Relaxed crystal structures

CdGa2Te3 (P1), no spin, relaxed in r2SCAN+rVV10:
{"group": "P1", "cell": {"a": 5.829, "b": 6.476, "c": 6.696, "alpha": 120.41, "beta": 89.83, "gamma": 111.54}, "sites": [["Cd", "1a", 0, 0, 0], ["Ga", "1a", 0.4596, 0.8451, 0.4638], ["Ga", "1a", 0.6251, 0.4953, 0.3048], ["Te", "1a", 0.0389, 0.615, 0.5758], ["Te", "1a", 0.3013, 0.156, 0.4121], ["Te", "1a", 0.7721, 0.2541, 0.9007]]}
